Relaxed point defects in MgSe (F-43m)

Each is one defect in a periodic cell, named by the atoms that it adds and removes. Nearby atoms may have rearranged, and its site needn't be the most stable one. Unless it was free, the lattice is the bulk crystal's, which may come from another functional.

Ga in place of one Mg atom (GaMg26Se27, charge -1), relaxed in r2SCAN+rVV10:
54
Lattice="-8.8924 0 8.8924 0 8.8924 8.8924 -8.8924 8.8924 0" pbc="T T T"
Ga -7.973 7.959 0.92
Se -4.482 4.495 4.41
Se -10.419 10.409 4.424
Se -7.443 7.449 4.467
Mg -2.999 3.013 5.892
Mg -5.95 5.973 5.917
Mg -8.935 8.925 5.909
Se -7.431 4.481 7.374
Se -10.405 7.427 7.38
Se -4.461 7.448 7.382
Se -13.357 10.409 7.367
Se -7.437 10.398 7.383
Se -10.402 13.369 7.381
Mg -5.958 2.992 8.854
Mg -8.917 5.938 8.867
Mg -2.999 5.957 8.873
Mg -11.875 8.923 8.853
Mg -5.943 8.914 8.871
Mg -8.925 11.871 8.86
Se -13.318 7.448 10.344
Se -10.4 10.397 10.349
Se -4.481 10.419 10.344
Se -13.356 13.341 10.349
Se -7.445 13.324 10.341
Se -10.41 4.481 10.353
Se -7.433 7.428 10.35
Se -16.28 10.486 10.395
Se -10.503 16.278 10.427
Mg -8.93 2.991 11.824
Mg -5.954 5.924 11.829
Mg -11.866 5.972 11.836
Mg -14.83 8.926 11.848
Mg -8.91 8.914 11.842
Mg -3.024 8.926 11.833
Mg -5.959 11.882 11.827
Mg -8.918 14.835 11.848
Mg -11.875 11.875 11.859
Se -10.398 7.448 13.324
Se -7.44 10.419 13.308
Se -16.326 13.34 13.319
Se -13.372 16.31 13.307
Se -13.318 10.373 13.358
Se -10.372 13.324 13.354
Mg -8.908 5.956 14.785
Mg -5.951 8.926 14.765
Mg -14.817 11.874 14.801
Mg -11.888 14.815 14.791
Mg -11.77 8.981 14.904
Mg -8.963 11.792 14.895
Se -16.25 16.277 16.175
Se -13.325 13.323 16.306
Se -10.255 10.281 16.425
Mg -11.785 11.793 17.715
Mg -14.83 14.834 17.762

Ga in place of one Mg atom (GaMg63Se64, charge +1), relaxed in r2SCAN+rVV10:
128
Lattice="-11.8565 0 11.8565 0 11.8565 11.8565 -11.8565 11.8565 0" pbc="T T T"
Mg -2.975 2.974 0.039
Mg -8.887 8.885 0.044
Mg -2.969 0.041 2.97
Mg -5.936 2.967 2.971
Mg -0.041 2.971 2.972
Mg -8.883 5.914 2.973
Mg -2.97 5.933 2.971
Mg -11.812 8.885 2.97
Mg -5.918 8.88 2.973
Mg -8.884 11.812 2.972
Se -4.443 4.44 4.446
Se -7.408 7.405 4.449
Se -10.375 10.375 4.457
Se -13.332 13.332 4.456
Mg -8.885 2.967 5.92
Mg -5.925 5.92 5.931
Mg -14.817 8.896 5.93
Mg -8.883 8.88 5.939
Mg -2.971 8.881 5.92
Mg -14.824 14.822 5.939
Mg -8.896 14.817 5.932
Mg -11.851 17.783 5.93
Mg -11.853 11.853 5.953
Se -7.41 4.44 7.414
Se -10.379 7.406 7.41
Se -4.444 7.406 7.413
Se -13.339 10.37 7.415
Se -7.408 10.377 7.41
Se -16.302 13.33 7.411
Se -10.37 13.339 7.415
Se -13.331 16.3 7.411
Mg -8.887 0.041 8.887
Mg -11.817 2.974 8.881
Mg -14.821 5.935 8.892
Mg -8.885 5.933 8.887
Mg -17.782 8.896 8.896
Mg -11.853 8.892 8.896
Mg -5.936 8.881 8.886
Mg -0.044 8.884 8.886
Mg -2.976 11.815 8.88
Mg -14.816 11.855 8.897
Mg -8.894 11.851 8.896
Mg -17.774 14.822 8.889
Mg -11.857 14.814 8.897
Mg -5.935 14.82 8.892
Mg -14.825 17.77 8.888
Mg -8.897 17.781 8.896
Se -10.379 4.454 10.378
Se -13.341 7.413 10.372
Se -7.409 7.407 10.38
Se -16.298 10.37 10.374
Se -10.374 10.373 10.375
Se -4.455 10.377 10.376
Se -19.257 13.332 10.381
Se -13.337 13.336 10.376
Se -7.414 13.34 10.371
Se -16.302 16.3 10.382
Se -10.371 16.297 10.373
Se -13.333 19.254 10.38
Mg -8.885 2.971 11.815
Mg -2.97 8.885 11.813
Ga -11.859 0.008 11.853
Mg -11.857 5.951 11.856
Mg -14.817 8.892 11.86
Mg -8.895 8.893 11.854
Mg -17.76 11.853 11.859
Mg -11.855 11.853 11.858
Mg -5.951 11.855 11.855
Mg -14.816 14.814 11.856
Mg -8.894 14.814 11.86
Mg -17.783 17.783 11.862
Mg -11.854 17.757 11.858
Se -13.335 4.454 13.334
Se -16.303 7.406 13.334
Se -10.373 7.413 13.34
Se -19.256 10.375 13.338
Se -13.338 10.373 13.339
Se -7.414 10.372 13.339
Se -22.302 13.266 13.267
Se -16.298 13.339 13.343
Se -10.374 13.336 13.339
Se -4.455 13.334 13.333
Se -19.285 16.285 13.337
Se -13.34 16.297 13.342
Se -7.407 16.301 13.334
Se -16.283 19.286 13.335
Se -10.376 19.254 13.337
Se -13.264 22.305 13.263
Mg -8.895 5.932 14.818
Mg -11.859 8.893 14.818
Mg -5.931 8.896 14.817
Mg -14.817 11.851 14.819
Mg -8.895 11.856 14.818
Mg -17.781 14.817 14.817
Mg -11.853 14.814 14.819
Mg -14.817 17.781 14.816
Se -13.333 7.407 16.304
Se -16.303 10.376 16.305
Se -10.374 10.372 16.299
Se -19.285 13.337 16.284
Se -13.342 13.34 16.299
Se -7.409 13.331 16.304
Se -22.233 16.285 16.285
Se -16.304 16.305 16.3
Se -10.379 16.301 16.305
Se -19.268 19.27 16.301
Se -13.336 19.287 16.282
Se -16.283 22.234 16.283
Mg -8.896 8.896 17.782
Mg -17.786 11.859 17.783
Mg -11.858 11.855 17.761
Mg -14.82 14.819 17.777
Mg -17.786 17.787 17.783
Mg -11.861 17.785 17.782
Mg -17.784 23.705 17.785
Se -13.337 10.377 19.257
Se -16.288 13.339 19.281
Se -10.38 13.334 19.258
Se -19.269 16.305 19.265
Se -13.34 16.288 19.281
Se -22.234 19.286 19.286
Se -16.305 19.271 19.265
Se -19.286 22.234 19.286
Se -16.288 16.288 22.229
Se -19.287 19.286 22.233
Se -13.271 13.269 22.298
Se -22.307 22.305 22.305
Mg -17.787 17.785 23.708

Cl in place of one Se atom (ClMg27Se26, charge -1), relaxed in r2SCAN+rVV10:
54
Lattice="-8.8924 0 8.8924 0 8.8924 8.8924 -8.8924 8.8924 0" pbc="T T T"
Mg -2.962 5.906 2.98
Mg -5.836 8.679 3.034
Mg -11.788 8.966 2.991
Se -10.214 10.508 4.31
Se -4.436 4.42 4.443
Se -7.425 7.368 4.491
Mg -5.904 5.899 5.921
Mg -0.029 5.922 5.918
Mg -11.834 5.978 5.924
Mg -8.913 8.952 5.883
Mg -11.846 11.78 5.921
Mg -14.765 8.97 5.969
Se -7.425 4.469 7.301
Se -4.432 7.425 7.378
Se -10.352 7.455 7.411
Se -7.392 10.371 7.413
Se -10.372 13.319 7.398
Se -13.448 10.507 7.538
Mg -11.885 8.958 8.843
Mg -8.988 17.553 8.772
Mg -8.873 5.84 8.899
Mg -2.964 5.912 8.854
Mg -5.936 8.859 8.893
Mg -8.873 11.863 8.887
Mg -2.972 11.851 8.887
Mg -6.373 3.227 9.349
Se -10.48 4.48 10.345
Se -13.267 7.373 10.339
Cl -16.289 9.499 10.327
Se -7.404 7.381 10.366
Se -10.35 10.374 10.366
Se -4.447 10.355 10.352
Se -13.236 13.394 10.391
Se -7.389 13.353 10.367
Se -10.423 16.258 10.388
Mg -8.476 3.221 11.456
Mg -8.876 8.864 11.829
Mg -5.914 11.845 11.843
Mg -11.839 11.861 11.827
Mg -14.803 14.783 11.862
Mg -8.894 14.801 11.861
Se -10.393 7.434 13.337
Se -13.379 10.376 13.286
Se -7.408 10.358 13.311
Se -10.386 13.325 13.349
Se -13.308 16.371 13.341
Se -16.271 13.407 13.441
Mg -11.873 8.93 14.794
Mg -8.875 11.843 14.794
Mg -14.829 11.872 14.825
Se -16.266 16.263 16.222
Se -10.351 10.351 16.309
Se -13.305 13.336 16.271
Mg -14.793 14.817 17.759

Cl in place of one Se atom (ClMg64Se63, charge +1), relaxed in r2SCAN+rVV10:
128
Lattice="-11.8565 0 11.8565 0 11.8565 11.8565 -11.8565 11.8565 0" pbc="T T T"
Mg -0.076 3.04 3.04
Mg -2.968 5.932 2.966
Mg -5.926 8.89 2.967
Mg -8.827 11.789 3.03
Se -4.442 4.444 4.443
Se -7.413 7.414 4.444
Se -10.392 10.387 4.432
Se -13.326 13.321 4.433
Mg -2.967 2.966 5.931
Mg -5.927 5.929 5.929
Mg -0.001 5.932 5.933
Mg -8.89 8.889 5.931
Mg -2.964 8.89 5.93
Mg -5.925 11.852 5.932
Mg -11.856 11.856 5.958
Mg -8.892 14.818 5.96
Se -7.413 4.444 7.414
Se -10.377 7.41 7.41
Se -4.446 7.409 7.411
Se -13.341 10.373 7.412
Se -7.413 10.376 7.407
Se -16.302 13.337 7.41
Se -10.375 13.338 7.421
Se -13.335 16.3 7.406
Mg -5.925 2.966 8.889
Mg -8.891 5.931 8.889
Mg -2.964 5.928 8.892
Mg -17.784 8.89 8.892
Mg -11.854 8.895 8.895
Mg -5.927 8.889 8.892
Mg -0.001 8.891 8.892
Mg -14.818 11.859 8.896
Mg -8.889 11.852 8.903
Mg -2.965 11.853 8.892
Mg -11.86 14.823 8.902
Mg -5.931 14.816 8.896
Mg -8.895 17.781 8.897
Se -10.393 4.433 10.387
Se -13.341 7.412 10.372
Se -7.413 7.405 10.378
Se -16.301 10.373 10.373
Se -10.376 10.375 10.376
Se -4.442 10.376 10.378
Se -19.279 13.321 10.387
Se -13.338 13.337 10.376
Se -7.411 13.339 10.376
Se -16.307 16.3 10.377
Se -10.373 16.301 10.376
Se -13.335 19.27 10.378
Mg -8.821 3.036 11.783
Mg -0.06 11.794 11.796
Mg -5.925 5.93 11.855
Mg -11.856 5.959 11.856
Mg -14.818 8.896 11.859
Mg -8.889 8.901 11.853
Mg -2.965 8.89 11.855
Mg -17.755 11.856 11.858
Mg -11.854 11.858 11.859
Mg -5.938 11.852 11.854
Mg -14.812 14.823 11.854
Mg -8.895 14.817 11.859
Mg -2.994 14.818 11.856
Mg -11.86 17.774 11.854
Mg -5.931 17.78 11.86
Mg -8.893 20.718 11.857
Se -13.326 4.434 13.32
Se -16.303 7.411 13.337
Se -10.375 7.42 13.338
Se -19.281 10.388 13.322
Se -13.338 10.375 13.337
Se -7.411 10.375 13.34
Cl -22.231 13.329 13.335
Se -16.293 13.338 13.34
Se -10.375 13.338 13.339
Se -4.456 13.338 13.338
Se -13.338 16.301 13.341
Se -7.411 16.301 13.338
Se -16.302 19.267 13.34
Se -10.375 19.256 13.339
Se -19.28 16.288 13.357
Se -13.323 22.245 13.355
Mg -8.892 5.958 14.82
Mg -11.86 8.901 14.824
Mg -5.931 8.894 14.818
Mg -14.811 11.852 14.825
Mg -8.895 11.858 14.818
Mg -2.993 11.855 14.819
Mg -17.756 14.818 14.822
Mg -11.854 14.817 14.819
Mg -5.937 14.823 14.824
Mg -14.819 17.78 14.818
Mg -8.889 17.774 14.824
Mg -11.857 20.717 14.821
Se -13.335 7.405 16.3
Se -16.306 10.376 16.301
Se -10.373 10.375 16.302
Se -13.338 13.339 16.302
Se -7.411 13.337 16.302
Se -19.281 13.354 16.29
Se -22.212 16.29 16.291
Se -16.302 16.303 16.305
Se -10.376 16.301 16.302
Se -19.265 19.268 16.304
Se -13.341 19.264 16.305
Se -16.304 22.229 16.304
Mg -8.894 8.895 17.782
Mg -11.86 11.852 17.775
Mg -5.931 11.858 17.781
Mg -14.818 14.816 17.782
Mg -8.889 14.823 17.776
Mg -17.784 17.785 17.787
Mg -11.854 17.78 17.782
Mg -14.823 20.746 17.786
Se -13.335 10.377 19.272
Se -16.302 13.339 19.268
Se -10.375 13.338 19.257
Se -19.265 16.303 19.27
Se -13.341 16.304 19.265
Se -22.228 19.268 19.269
Se -16.304 19.267 19.267
Se -19.265 22.229 19.264
Mg -8.893 11.855 20.719
Mg -11.858 14.818 20.719
Mg -14.823 17.785 20.747
Se -13.323 13.354 22.247
Se -16.305 16.304 22.23
Se -19.265 19.264 22.23
Se -22.213 22.246 22.247

Sb in place of one Mg atom (Mg26SbSe27, charge -1), relaxed in r2SCAN+rVV10:
54
Lattice="-8.8924 0 8.8924 0 8.8924 8.8924 -8.8924 8.8924 0" pbc="T T T"
Mg -2.912 2.978 0.077
Mg -5.96 3.068 2.937
Mg -8.923 5.96 3.033
Mg -3.022 0.122 3.081
Se -4.454 4.496 4.44
Se -7.413 7.467 4.437
Se -10.349 10.447 4.471
Mg -5.814 0.12 5.874
Mg -2.967 2.999 5.924
Mg -5.959 5.971 5.912
Mg -0.072 5.961 5.946
Mg -8.883 8.935 5.938
Mg -8.817 2.977 5.985
Mg -11.811 5.932 5.973
Mg -2.888 8.808 6.004
Se -7.374 4.49 7.435
Se -10.34 7.445 7.444
Se -4.514 7.424 7.414
Se -13.309 10.445 7.434
Se -7.385 10.4 7.436
Se -10.37 13.287 7.413
Sb -0.438 8.127 8.464
Mg -2.943 5.967 8.814
Mg -14.752 5.959 8.863
Mg -8.858 5.952 8.926
Mg -11.844 8.933 8.903
Mg -5.922 8.908 8.924
Mg -8.882 11.867 8.904
Mg -14.823 11.88 8.986
Se -7.442 13.447 10.344
Se -10.348 4.488 10.411
Se -7.363 7.419 10.421
Se -13.344 7.463 10.372
Se -10.347 10.399 10.401
Se -4.471 10.434 10.408
Se -16.284 10.452 10.384
Se -13.3 13.348 10.388
Se -10.751 16.111 10.715
Mg -11.87 5.968 11.828
Mg -14.844 9.012 11.83
Mg -17.686 11.876 11.847
Mg -8.861 8.907 11.865
Mg -11.855 11.867 11.901
Mg -14.765 14.805 11.91
Se -10.369 7.422 13.273
Se -7.38 10.432 13.318
Se -13.284 10.343 13.392
Se -16.286 13.345 13.373
Se -10.334 13.306 13.414
Se -13.286 16.311 13.394
Mg -14.775 11.866 14.822
Se -15.967 16.112 15.932
Se -10.398 10.443 16.282
Se -13.263 13.307 16.342

Sb in place of one Mg atom (Mg26SbSe27, charge -3), loosely relaxed in r2SCAN+rVV10:
54
Lattice="-8.8924 0 8.8924 0 8.8924 8.8924 -8.8924 8.8924 0" pbc="T T T"
Mg -2.336 0.294 2.339
Mg -5.975 3.029 3.022
Mg -3.032 5.996 3.031
Mg -6.128 8.911 2.976
Se -4.527 4.522 4.528
Se -7.58 7.377 4.498
Se -10.422 10.486 4.454
Mg -9.005 8.936 5.946
Mg -3.021 3.032 5.982
Mg -6.033 5.984 6.035
Mg -6 11.854 5.999
Mg -8.977 14.751 6.035
Mg -2.982 8.904 6.13
Mg -6.323 0.528 6.317
Se -10.505 7.448 7.419
Se -7.514 4.494 7.508
Se -7.501 10.366 7.504
Se -4.5 7.372 7.589
Se -13.372 10.578 7.574
Se -10.533 13.324 7.562
Mg -11.889 3.04 8.864
Mg -11.994 8.894 8.939
Mg -8.969 6.029 8.966
Mg -5.947 8.934 9.011
Mg -8.995 11.867 8.997
Mg -6.02 14.75 8.967
Mg -6.112 2.98 9.09
Mg -11.878 14.919 9.326
Se -9.801 16.376 9.803
Se -10.441 4.531 10.438
Se -16.472 10.386 10.445
Se -4.45 10.485 10.42
Se -13.427 7.418 10.458
Se -7.426 7.445 10.506
Se -10.468 10.322 10.467
Se -13.492 13.246 10.527
Se -7.547 13.322 10.524
Mg -8.869 3.046 11.893
Mg -9.296 14.915 11.868
Mg -8.945 8.891 11.996
Mg -11.991 11.775 11.989
Mg -14.67 15.021 12.126
Se -12.131 15.967 12.111
Se -10.461 7.413 13.432
Se -7.578 10.58 13.366
Se -16.353 13.331 13.397
Se -13.46 10.25 13.461
Se -10.517 13.251 13.475
Se -14.438 16.138 14.446
Mg -12.117 15.021 14.656
Mg -9.094 11.873 14.998
Se -13.386 13.327 16.342
Se -10.442 10.38 16.465
Sb -16.654 16.435 16.652

Sb in place of one Mg atom (Mg26SbSe27, charge -2, atomic moments summing to 0.5 μB), relaxed in r2SCAN+rVV10:
54
Lattice="-8.8924 0 8.8924 0 8.8924 8.8924 -8.8924 8.8924 0" pbc="T T T"
Mg -6.045 6.007 0.056
Mg -8.834 6.012 2.837
Mg -3.051 0.208 3.04
Mg -5.931 2.994 2.963
Se -4.45 4.477 4.443
Se -7.383 7.446 4.417
Se -10.344 10.458 4.452
Mg -5.856 0.207 5.847
Mg -2.977 2.976 5.915
Mg -5.923 5.984 5.925
Mg -8.891 8.898 5.885
Mg -8.95 3.008 6.002
Mg -8.951 14.866 6.056
Se -7.394 4.52 7.414
Se -4.412 7.431 7.396
Se -10.381 7.456 7.402
Se -7.373 10.34 7.385
Se -13.331 10.458 7.44
Se -10.371 13.195 7.416
Mg -11.782 3.008 8.836
Mg -11.73 14.869 8.834
Mg -8.885 5.978 8.899
Mg -11.898 8.898 8.894
Mg -5.878 8.888 8.9
Mg -8.889 11.745 8.895
Sb -8.908 16.383 8.887
Mg -5.986 2.993 8.966
Se -16.339 10.407 10.336
Se -4.46 10.472 10.34
Se -10.369 4.52 10.392
Se -13.366 7.445 10.401
Se -7.385 7.444 10.399
Se -10.398 10.34 10.412
Se -7.422 13.231 10.358
Se -13.334 13.359 10.351
Se -10.876 16.084 10.861
Mg -8.816 2.992 11.798
Mg -14.859 9.023 11.816
Mg -11.858 5.984 11.863
Mg -8.884 8.887 11.908
Mg -11.847 11.922 11.879
Mg -14.784 14.828 11.894
Se -7.444 10.471 13.327
Se -16.326 13.359 13.345
Se -13.338 16.391 13.344
Se -10.387 7.43 13.374
Se -13.307 10.415 13.368
Se -10.327 13.382 13.35
Mg -14.796 11.922 14.83
Mg -11.875 14.848 14.796
Mg -11.761 8.995 14.916
Se -15.824 16.087 15.812
Se -13.321 13.382 16.346
Se -10.297 10.418 16.38

Sb in place of one Mg atom (Mg26SbSe27, atomic moments summing to 0.5 μB), relaxed in r2SCAN+rVV10:
54
Lattice="-8.8924 0 8.8924 0 8.8924 8.8924 -8.8924 8.8924 0" pbc="T T T"
Sb -8.441 8.327 0.45
Mg -5.951 3.053 2.942
Mg -3.082 0.114 3.033
Mg -0.065 3.021 2.972
Mg -8.914 5.894 3.046
Mg -5.885 8.873 3.006
Se -4.453 4.512 4.439
Se -7.439 7.446 4.457
Se -10.404 10.43 4.465
Mg -5.857 0.116 5.811
Mg -2.951 3.066 5.938
Mg -5.943 5.975 5.931
Mg -8.916 8.928 5.934
Se -7.429 4.481 7.387
Se -10.397 7.43 7.388
Se -4.464 7.445 7.419
Se -13.317 10.432 7.381
Se -7.431 10.408 7.409
Se -10.359 13.439 7.426
Mg -5.918 3.023 8.825
Mg -14.735 5.892 8.872
Mg -3.05 5.926 8.902
Mg -8.909 5.953 8.876
Mg -11.85 8.929 8.869
Mg -5.946 8.927 8.897
Mg -8.899 11.899 8.886
Se -13.325 7.445 10.347
Se -7.436 13.411 10.349
Se -10.396 4.481 10.356
Se -7.424 7.43 10.361
Se -10.376 10.409 10.355
Se -4.489 10.444 10.368
Se -13.368 13.312 10.387
Se -16.18 10.526 10.492
Se -10.659 16.159 10.655
Mg -5.951 5.934 11.835
Mg -11.852 5.975 11.843
Mg -8.888 8.928 11.84
Mg -11.866 11.845 11.874
Se -10.365 7.445 13.322
Se -7.417 10.444 13.297
Se -16.292 13.311 13.311
Se -13.36 16.291 13.318
Se -13.298 10.348 13.379
Se -10.385 13.282 13.391
Mg -8.882 5.927 14.737
Mg -14.803 11.844 14.811
Mg -11.871 14.815 14.805
Mg -11.787 8.918 14.891
Mg -8.924 11.804 14.883
Se -16.019 16.161 16.021
Se -13.285 13.281 16.291
Se -10.278 10.295 16.401
Mg -11.795 11.804 17.754

Ru in place of one Mg atom (Mg26RuSe27, atomic moments summing to 3.4 μB), loosely relaxed in r2SCAN+rVV10:
54
Lattice="-8.8924 0 8.8924 0 8.8924 8.8924 -8.8924 8.8924 0" pbc="T T T"
Mg -2.974 2.974 0.015
Mg -5.909 5.913 0.018
Mg -2.962 0.012 2.968
Mg -5.926 2.969 2.965
Mg -8.887 5.929 2.974
Mg -2.963 5.929 2.965
Mg -5.93 8.886 2.968
Mg -8.898 11.854 2.97
Se -4.445 4.451 4.447
Se -7.41 7.413 4.453
Se -10.373 10.377 4.455
Mg -5.931 0.012 5.925
Mg -8.886 2.961 5.925
Mg -2.964 2.967 5.928
Mg -11.856 5.932 5.927
Mg -5.927 5.928 5.929
Mg -8.891 8.892 5.935
Mg -2.959 8.887 5.927
Mg -5.926 11.854 5.927
Se -7.413 4.45 7.407
Se -10.373 7.411 7.412
Se -4.451 7.418 7.407
Se -13.332 10.373 7.407
Se -7.411 10.38 7.411
Se -10.37 13.34 7.405
Mg -5.916 2.974 8.877
Mg -8.892 5.926 8.893
Mg -2.981 5.914 8.875
Mg -11.85 8.893 8.893
Mg -5.933 8.894 8.892
Mg -8.892 11.86 8.893
Ru -8.891 17.775 8.896
Se -10.37 4.45 10.379
Se -13.332 7.417 10.378
Se -7.411 7.412 10.373
Se -16.287 10.395 10.365
Se -10.373 10.38 10.373
Se -4.452 10.374 10.378
Se -13.342 13.339 10.383
Se -7.414 13.34 10.379
Se -10.4 16.279 10.369
Mg -5.929 5.932 11.857
Mg -8.892 8.894 11.851
Mg -11.857 11.853 11.858
Se -10.373 7.415 13.332
Se -13.337 10.376 13.34
Se -7.411 10.378 13.33
Se -16.298 13.339 13.337
Se -10.379 13.338 13.341
Se -13.339 16.307 13.338
Mg -8.896 5.93 14.813
Se -10.387 10.393 16.316
Se -13.335 13.339 16.294
Se -16.276 16.279 16.311

Ru in place of one Mg atom (Mg26RuSe27, charge +2), loosely relaxed in r2SCAN+rVV10:
54
Lattice="-8.8924 0 8.8924 0 8.8924 8.8924 -8.8924 8.8924 0" pbc="T T T"
Mg -3.007 2.996 0.075
Mg -5.886 5.875 0.069
Mg -3.018 0.077 3.002
Mg -0.092 2.993 2.987
Mg -8.827 5.874 3.008
Mg -2.983 5.923 2.962
Mg -5.899 8.814 2.994
Se -4.455 4.441 4.439
Se -7.429 7.417 4.451
Se -10.374 10.362 4.456
Mg -5.892 0.076 5.878
Mg -8.821 2.995 5.888
Mg -2.975 2.963 5.918
Mg -11.848 5.93 5.939
Mg -5.933 5.923 5.91
Mg -0.087 5.872 5.866
Mg -3.015 8.814 5.878
Mg -5.949 11.83 5.931
Mg -8.899 8.886 5.954
Se -7.427 4.465 7.407
Se -10.384 7.406 7.402
Se -4.472 7.416 7.407
Se -13.328 10.361 7.411
Se -7.419 10.371 7.405
Se -10.374 13.319 7.41
Mg -5.904 2.995 8.799
Mg -3.026 5.872 8.802
Mg -8.9 5.957 8.886
Mg -11.831 8.886 8.887
Mg -5.966 8.887 8.885
Mg -8.898 11.822 8.887
Ru -8.901 17.746 8.884
Se -16.423 10.259 10.252
Se -10.297 16.384 10.274
Se -10.378 4.465 10.36
Se -13.333 7.417 10.358
Se -7.417 7.408 10.368
Se -10.38 10.371 10.366
Se -4.473 10.365 10.361
Se -13.354 13.323 10.374
Se -7.427 13.324 10.36
Mg -5.953 5.929 11.832
Mg -8.899 8.887 11.819
Mg -11.853 11.83 11.837
Mg -5.936 11.859 11.853
Se -10.377 7.415 13.314
Se -13.349 10.376 13.328
Se -7.426 10.365 13.316
Se -16.303 13.322 13.322
Se -10.393 13.324 13.337
Se -13.347 16.283 13.332
Se -13.343 13.324 16.286
Se -10.274 10.256 16.408
Se -16.403 16.383 16.384

Ru in place of one Mg atom (Mg26RuSe27, charge +4, atomic moments summing to 1.5 μB), loosely relaxed in r2SCAN+rVV10:
54
Lattice="-8.8924 0 8.8924 0 8.8924 8.8924 -8.8924 8.8924 0" pbc="T T T"
Mg -3.083 3.091 0.145
Mg -5.825 5.827 0.131
Mg -5.919 2.976 2.974
Mg -2.974 5.935 2.975
Mg -3.067 0.122 3.07
Mg -0.137 3.086 3.079
Mg -8.764 5.827 3.069
Mg -5.819 8.77 3.076
Se -4.443 4.45 4.448
Se -7.426 7.431 4.464
Se -10.353 10.353 4.467
Mg -5.821 0.121 5.821
Mg -8.751 3.088 5.81
Mg -0.128 5.83 5.824
Mg -3.083 8.768 5.809
Mg -2.969 2.974 5.921
Mg -5.919 5.934 5.917
Mg -11.828 5.945 5.956
Mg -8.887 8.886 5.987
Mg -5.956 11.828 5.957
Se -7.426 4.479 7.426
Se -10.376 7.411 7.409
Se -4.464 7.432 7.425
Se -13.317 10.353 7.428
Se -7.411 10.371 7.413
Se -10.353 13.317 7.429
Mg -5.815 3.084 8.751
Mg -3.069 5.827 8.762
Mg -8.891 5.991 8.893
Mg -11.799 8.886 8.897
Mg -5.984 8.888 8.891
Mg -8.89 11.795 8.895
Ru -8.887 17.763 8.898
Se -16.452 10.237 10.221
Se -10.25 16.428 10.246
Se -10.357 4.48 10.36
Se -13.322 7.432 10.361
Se -7.408 7.412 10.376
Se -10.373 10.371 10.372
Se -4.466 10.354 10.359
Se -13.335 13.338 10.4
Se -7.427 13.315 10.359
Mg -5.955 5.946 11.829
Mg -8.894 8.888 11.799
Mg -11.829 11.827 11.829
Se -10.359 7.433 13.321
Se -13.342 10.415 13.337
Se -7.427 10.353 13.318
Se -16.275 13.341 13.344
Se -10.403 13.339 13.334
Se -13.336 16.268 13.338
Se -13.343 13.341 16.276
Se -16.426 16.429 16.43
Se -10.218 10.229 16.464

Ru in place of one Mg atom (Mg26RuSe27, charge -2, atomic moments summing to 1.7 μB), loosely relaxed in r2SCAN+rVV10:
54
Lattice="-8.8924 0 8.8924 0 8.8924 8.8924 -8.8924 8.8924 0" pbc="T T T"
Mg -2.946 5.878 2.949
Mg -5.91 8.865 2.987
Se -4.443 4.422 4.45
Se -7.398 7.369 4.469
Se -10.376 10.368 4.457
Mg -8.88 8.879 5.909
Mg -2.994 8.858 5.894
Mg -11.847 11.84 5.943
Mg -5.94 5.878 5.951
Se -7.416 4.404 7.424
Se -10.369 7.405 7.417
Se -4.458 7.372 7.407
Se -13.335 10.367 7.41
Se -7.405 10.372 7.412
Se -10.375 13.339 7.41
Ru -8.936 0.368 8.853
Mg -8.891 5.894 8.894
Mg -11.878 8.879 8.903
Mg -5.902 8.882 8.887
Mg -14.851 11.787 8.946
Mg -8.888 11.874 8.896
Mg -11.776 14.89 8.947
Se -10.273 16.409 10.288
Se -10.36 4.404 10.369
Se -13.321 7.371 10.385
Se -7.413 7.407 10.37
Se -10.375 10.372 10.376
Se -4.445 10.365 10.382
Se -7.402 13.338 10.383
Se -13.323 13.36 10.359
Se -16.217 10.343 10.469
Mg -17.734 11.791 11.836
Mg -5.93 11.84 11.849
Mg -8.937 14.887 11.79
Mg -11.785 17.734 11.797
Mg -8.899 8.882 11.878
Mg -11.864 11.873 11.867
Mg -14.806 14.811 11.869
Se -10.379 7.37 13.321
Se -13.344 10.384 13.333
Se -7.4 10.366 13.331
Se -10.363 13.364 13.321
Se -13.338 16.322 13.34
Se -16.314 13.362 13.356
Mg -8.925 11.805 14.833
Mg -14.808 11.874 14.815
Mg -11.869 14.81 14.81
Mg -17.733 14.89 14.898
Mg -14.885 17.734 14.889
Se -10.506 10.394 16.158
Se -13.354 13.363 16.32
Se -16.396 16.411 16.401
Mg -11.831 11.799 17.747
Mg -14.892 14.888 17.737

Ru in place of one Mg atom (Mg26RuSe27, charge -4), loosely relaxed in r2SCAN+rVV10:
54
Lattice="-8.8924 0 8.8924 0 8.8924 8.8924 -8.8924 8.8924 0" pbc="T T T"
Mg -0.253 2.531 2.287
Mg -11.789 8.871 2.929
Mg -5.943 2.996 2.953
Mg -5.794 8.693 3.093
Se -10.395 10.446 4.435
Se -4.445 4.483 4.455
Se -7.44 7.359 4.497
Mg -3.102 8.667 5.796
Mg -8.888 8.975 5.88
Mg -5.937 5.932 5.963
Mg -11.838 11.897 5.962
Mg -8.753 2.64 6.495
Se -10.407 7.527 7.383
Se -13.376 10.439 7.388
Se -7.381 10.419 7.41
Se -10.353 13.407 7.429
Se -7.432 4.669 7.451
Se -4.473 7.344 7.473
Mg -6.694 2.47 8.574
Ru -8.931 0.987 8.908
Mg -8.876 6.12 8.916
Mg -11.92 8.978 8.896
Mg -5.856 8.962 8.913
Mg -8.884 11.903 8.901
Mg -11.206 2.562 9.111
Mg -11.778 14.893 9.066
Se -13.297 7.351 10.335
Se -10.233 16.502 10.29
Se -10.344 4.67 10.356
Se -7.344 7.514 10.444
Se -10.376 10.415 10.4
Se -4.41 10.434 10.416
Se -13.325 13.332 10.352
Se -7.413 13.409 10.374
Se -15.99 10.204 10.678
Mg -11.837 5.93 11.846
Mg -9.025 14.88 11.834
Mg -8.878 8.958 11.929
Mg -11.859 11.962 11.915
Mg -14.783 14.738 11.882
Se -10.323 7.34 13.308
Se -13.325 10.357 13.341
Se -16.343 13.297 13.295
Se -7.378 10.434 13.374
Se -10.267 13.286 13.441
Se -13.309 16.303 13.356
Mg -14.768 11.957 14.797
Mg -11.842 14.745 14.841
Mg -17.617 14.862 14.863
Mg -14.858 17.749 14.866
Se -10.673 10.156 16.001
Se -13.252 13.282 16.387
Se -16.386 16.461 16.404
Mg -14.844 14.862 17.636
